Relaxed structures from a DFT study of RuAl (Pm-3m); in shear on (123) along [11-1]

They can include metastable forms, forms that only their symmetry keeps from distorting, and reference structures, such as a clean host or a free molecule. Many lattices were held, and may come from another functional.

The crystal (RuAl), relaxed in r2SCAN with its shear strain held at 1.4% and its other strains free:
{"group": "P-1", "cell": {"a": 2.96, "b": 2.988, "c": 2.995, "alpha": 89.71, "beta": 89.89, "gamma": 89.8}, "sites": [["Al", "1h", 0.5, 0.5, 0.5], ["Ru", "1a", 0, 0, 0]]}

The crystal (RuAl), relaxed in r2SCAN with its shear strain held at 3.5% and its other strains free:
{"group": "P-1", "cell": {"a": 2.929, "b": 2.999, "c": 3.018, "alpha": 89.28, "beta": 89.69, "gamma": 89.47}, "sites": [["Al", "1h", 0.5, 0.5, 0.5], ["Ru", "1a", 0, 0, 0]]}

The crystal (RuAl), relaxed in r2SCAN with its shear strain held at 7% and its other strains free:
{"group": "P-1", "cell": {"a": 2.883, "b": 3.015, "c": 3.057, "alpha": 88.53, "beta": 89.22, "gamma": 88.82}, "sites": [["Al", "1h", 0.5, 0.5, 0.5], ["Ru", "1a", 0, 0, 0]]}

The crystal (RuAl), relaxed in r2SCAN with its shear strain held at 10.5% and its other strains free:
{"group": "P-1", "cell": {"a": 2.843, "b": 3.029, "c": 3.097, "alpha": 87.73, "beta": 88.57, "gamma": 88.01}, "sites": [["Al", "1h", 0.5, 0.5, 0.5], ["Ru", "1a", 0, 0, 0]]}

The crystal (RuAl), relaxed in r2SCAN with its shear strain held at 14% and its other strains free:
{"group": "P-1", "cell": {"a": 2.812, "b": 3.04, "c": 3.139, "alpha": 86.88, "beta": 87.71, "gamma": 87.01}, "sites": [["Al", "1h", 0.5, 0.5, 0.5], ["Ru", "1a", 0, 0, 0]]}

The crystal (RuAl), relaxed in r2SCAN with its shear strain held at 17.5% and its other strains free:
{"group": "P-1", "cell": {"a": 2.79, "b": 3.05, "c": 3.183, "alpha": 85.98, "beta": 86.65, "gamma": 85.82}, "sites": [["Al", "1h", 0.5, 0.5, 0.5], ["Ru", "1a", 0, 0, 0]]}

The crystal (RuAl), relaxed in r2SCAN with its shear strain held at 21% and its other strains free:
{"group": "P-1", "cell": {"a": 2.777, "b": 3.057, "c": 3.227, "alpha": 85.05, "beta": 85.41, "gamma": 84.44}, "sites": [["Al", "1h", 0.5, 0.5, 0.5], ["Ru", "1a", 0, 0, 0]]}

The crystal (RuAl), relaxed in r2SCAN with its shear strain held at 24.5% and its other strains free:
{"group": "P-1", "cell": {"a": 2.771, "b": 3.059, "c": 3.275, "alpha": 84.07, "beta": 84.1, "gamma": 82.91}, "sites": [["Al", "1h", 0.5, 0.5, 0.5], ["Ru", "1a", 0, 0, 0]]}

The crystal (RuAl), relaxed in r2SCAN with its shear strain held at 28% and its other strains free:
{"group": "P-1", "cell": {"a": 2.773, "b": 3.058, "c": 3.326, "alpha": 83.1, "beta": 82.73, "gamma": 81.25}, "sites": [["Al", "1h", 0.5, 0.5, 0.5], ["Ru", "1a", 0, 0, 0]]}

The crystal (RuAl), relaxed in r2SCAN with its shear strain held at 31.5% and its other strains free:
{"group": "P-1", "cell": {"a": 2.782, "b": 3.054, "c": 3.379, "alpha": 82.12, "beta": 81.45, "gamma": 79.44}, "sites": [["Al", "1h", 0.5, 0.5, 0.5], ["Ru", "1a", 0, 0, 0]]}

The crystal (RuAl), relaxed in r2SCAN with its shear strain held at 25.97% and its other strains free:
{"group": "P-1", "cell": {"a": 2.771, "b": 3.059, "c": 3.296, "alpha": 83.67, "beta": 83.55, "gamma": 82.22}, "sites": [["Al", "1h", 0.5, 0.5, 0.5], ["Ru", "1a", 0, 0, 0]]}

The crystal (RuAl), relaxed in PBEsol with its shear strain held at 1.4% and its other strains free:
{"group": "P-1", "cell": {"a": 2.955, "b": 2.984, "c": 2.992, "alpha": 89.73, "beta": 89.9, "gamma": 89.81}, "sites": [["Al", "1h", 0.5, 0.5, 0.5], ["Ru", "1a", 0, 0, 0]]}

The crystal (RuAl), relaxed in PBEsol with its shear strain held at 3.5% and its other strains free:
{"group": "P-1", "cell": {"a": 2.924, "b": 2.995, "c": 3.014, "alpha": 89.32, "beta": 89.71, "gamma": 89.5}, "sites": [["Al", "1h", 0.5, 0.5, 0.5], ["Ru", "1a", 0, 0, 0]]}

The crystal (RuAl), relaxed in PBEsol with its shear strain held at 7% and its other strains free:
{"group": "P-1", "cell": {"a": 2.877, "b": 3.011, "c": 3.054, "alpha": 88.6, "beta": 89.26, "gamma": 88.87}, "sites": [["Al", "1h", 0.5, 0.5, 0.5], ["Ru", "1a", 0, 0, 0]]}

The crystal (RuAl), relaxed in PBEsol with its shear strain held at 10.5% and its other strains free:
{"group": "P-1", "cell": {"a": 2.836, "b": 3.025, "c": 3.095, "alpha": 87.84, "beta": 88.63, "gamma": 88.09}, "sites": [["Al", "1h", 0.5, 0.5, 0.5], ["Ru", "1a", 0, 0, 0]]}

The crystal (RuAl), relaxed in PBEsol with its shear strain held at 14% and its other strains free:
{"group": "P-1", "cell": {"a": 2.804, "b": 3.037, "c": 3.138, "alpha": 87.03, "beta": 87.81, "gamma": 87.13}, "sites": [["Al", "1h", 0.5, 0.5, 0.5], ["Ru", "1a", 0, 0, 0]]}

The crystal (RuAl), relaxed in PBEsol with its shear strain held at 17.5% and its other strains free:
{"group": "P-1", "cell": {"a": 2.779, "b": 3.046, "c": 3.184, "alpha": 86.18, "beta": 86.8, "gamma": 85.99}, "sites": [["Al", "1h", 0.5, 0.5, 0.5], ["Ru", "1a", 0, 0, 0]]}

The crystal (RuAl), relaxed in PBEsol with its shear strain held at 21% and its other strains free:
{"group": "P-1", "cell": {"a": 2.765, "b": 3.051, "c": 3.231, "alpha": 85.28, "beta": 85.6, "gamma": 84.67}, "sites": [["Al", "1h", 0.5, 0.5, 0.5], ["Ru", "1a", 0, 0, 0]]}

The crystal (RuAl), relaxed in PBEsol with its shear strain held at 24.5% and its other strains free:
{"group": "P-1", "cell": {"a": 2.758, "b": 3.052, "c": 3.281, "alpha": 84.34, "beta": 84.34, "gamma": 83.21}, "sites": [["Al", "1h", 0.5, 0.5, 0.5], ["Ru", "1a", 0, 0, 0]]}

The crystal (RuAl), relaxed in PBEsol with its shear strain held at 28% and its other strains free:
{"group": "P-1", "cell": {"a": 2.758, "b": 3.049, "c": 3.335, "alpha": 83.4, "beta": 83.01, "gamma": 81.62}, "sites": [["Al", "1h", 0.5, 0.5, 0.5], ["Ru", "1a", 0, 0, 0]]}

The crystal (RuAl), relaxed in PBEsol with its shear strain held at 31.5% and its other strains free:
{"group": "P-1", "cell": {"a": 2.76, "b": 3.031, "c": 3.403, "alpha": 82.56, "beta": 81.95, "gamma": 79.99}, "sites": [["Al", "1h", 0.5, 0.5, 0.5], ["Ru", "1a", 0, 0, 0]]}

The crystal (RuAl), relaxed in PBEsol with its shear strain held at 25.76% and its other strains free:
{"group": "P-1", "cell": {"a": 2.756, "b": 3.05, "c": 3.302, "alpha": 84.02, "beta": 83.89, "gamma": 82.65}, "sites": [["Al", "1h", 0.5, 0.5, 0.5], ["Ru", "1a", 0, 0, 0]]}

The crystal (RuAl), relaxed in RPBE with its shear strain held at 1.4% and its other strains free:
{"group": "P-1", "cell": {"a": 2.999, "b": 3.028, "c": 3.035, "alpha": 89.72, "beta": 89.9, "gamma": 89.81}, "sites": [["Al", "1h", 0.5, 0.5, 0.5], ["Ru", "1a", 0, 0, 0]]}

The crystal (RuAl), relaxed in RPBE with its shear strain held at 3.5% and its other strains free:
{"group": "P-1", "cell": {"a": 2.967, "b": 3.039, "c": 3.058, "alpha": 89.3, "beta": 89.7, "gamma": 89.49}, "sites": [["Al", "1h", 0.5, 0.5, 0.5], ["Ru", "1a", 0, 0, 0]]}

The crystal (RuAl), relaxed in RPBE with its shear strain held at 7% and its other strains free:
{"group": "P-1", "cell": {"a": 2.92, "b": 3.055, "c": 3.098, "alpha": 88.57, "beta": 89.25, "gamma": 88.85}, "sites": [["Al", "1h", 0.5, 0.5, 0.5], ["Ru", "1a", 0, 0, 0]]}

The crystal (RuAl), relaxed in RPBE with its shear strain held at 10.5% and its other strains free:
{"group": "P-1", "cell": {"a": 2.879, "b": 3.069, "c": 3.14, "alpha": 87.79, "beta": 88.61, "gamma": 88.06}, "sites": [["Al", "1h", 0.5, 0.5, 0.5], ["Ru", "1a", 0, 0, 0]]}

The crystal (RuAl), relaxed in RPBE with its shear strain held at 14% and its other strains free:
{"group": "P-1", "cell": {"a": 2.847, "b": 3.081, "c": 3.183, "alpha": 86.95, "beta": 87.77, "gamma": 87.09}, "sites": [["Al", "1h", 0.5, 0.5, 0.5], ["Ru", "1a", 0, 0, 0]]}

The crystal (RuAl), relaxed in RPBE with its shear strain held at 17.5% and its other strains free:
{"group": "P-1", "cell": {"a": 2.824, "b": 3.091, "c": 3.228, "alpha": 86.07, "beta": 86.73, "gamma": 85.93}, "sites": [["Al", "1h", 0.5, 0.5, 0.5], ["Ru", "1a", 0, 0, 0]]}

The crystal (RuAl), relaxed in RPBE with its shear strain held at 21% and its other strains free:
{"group": "P-1", "cell": {"a": 2.81, "b": 3.097, "c": 3.275, "alpha": 85.14, "beta": 85.5, "gamma": 84.58}, "sites": [["Al", "1h", 0.5, 0.5, 0.5], ["Ru", "1a", 0, 0, 0]]}

The crystal (RuAl), relaxed in RPBE with its shear strain held at 28% and its other strains free:
{"group": "P-1", "cell": {"a": 2.807, "b": 3.099, "c": 3.376, "alpha": 83.15, "beta": 82.82, "gamma": 81.46}, "sites": [["Al", "1h", 0.5, 0.5, 0.5], ["Ru", "1a", 0, 0, 0]]}

The crystal (RuAl), relaxed in RPBE with its shear strain held at 31.5% and its other strains free:
{"group": "P-1", "cell": {"a": 2.817, "b": 3.092, "c": 3.434, "alpha": 82.14, "beta": 81.54, "gamma": 79.7}, "sites": [["Al", "1h", 0.5, 0.5, 0.5], ["Ru", "1a", 0, 0, 0]]}

The crystal (RuAl), relaxed in RPBE with its shear strain held at 24.5% and its other strains free:
{"group": "P-1", "cell": {"a": 2.805, "b": 3.098, "c": 3.325, "alpha": 84.17, "beta": 84.21, "gamma": 83.08}, "sites": [["Al", "1h", 0.5, 0.5, 0.5], ["Ru", "1a", 0, 0, 0]]}
